Relaxed surfaces of NiAsO3 (P-31m)

Miller indices refer to the conventional cell with roughly a = 5.0 Å, c = 5.9 Å. A slab's termination, or an adsorbate's site, needn't be the most stable one. Unless it was free, the lattice is the bulk crystal's, which may come from another functional.

A (0001) slab (8 As, 8 Ni and 24 O atoms, net moment 4 μB), relaxed in r2SCAN+U:
40
Lattice="4.991 0 0 0 8.6446 0 0 0 23.1703" pbc="T T F"
As 2.487 4.337 6.933
As 4.983 8.63 6.933
O 1.667 5.732 7.547
O 4.163 7.235 7.547
O 4.192 1.373 7.568
O 1.696 2.949 7.568
O 4.098 4.36 7.556
O 1.602 8.607 7.556
Ni 2.487 1.432 8.666
Ni 4.983 2.89 8.666
Ni 4.983 5.77 8.7
Ni 2.488 7.197 8.7
O 0.807 1.412 9.872
O 3.302 2.91 9.872
O 0.861 4.334 9.877
O 3.303 5.73 9.872
O 0.807 7.237 9.872
O 3.356 8.633 9.877
As 4.985 0.007 10.357
As 2.489 4.316 10.357
As 2.501 4.329 12.813
As 0.006 8.638 12.813
O 1.635 0.012 13.294
O 4.184 1.408 13.298
O 1.688 2.915 13.298
O 4.13 4.311 13.294
O 1.689 5.734 13.298
O 4.184 7.233 13.298
Ni 2.503 1.447 14.471
Ni 0.008 2.875 14.471
Ni 0.008 5.754 14.504
Ni 2.504 7.213 14.504
O 3.389 0.037 15.614
O 0.828 1.41 15.623
O 3.324 2.913 15.623
O 0.893 4.285 15.614
O 3.295 5.696 15.602
O 0.799 7.271 15.602
As 0.008 0.015 16.237
As 2.504 4.308 16.237
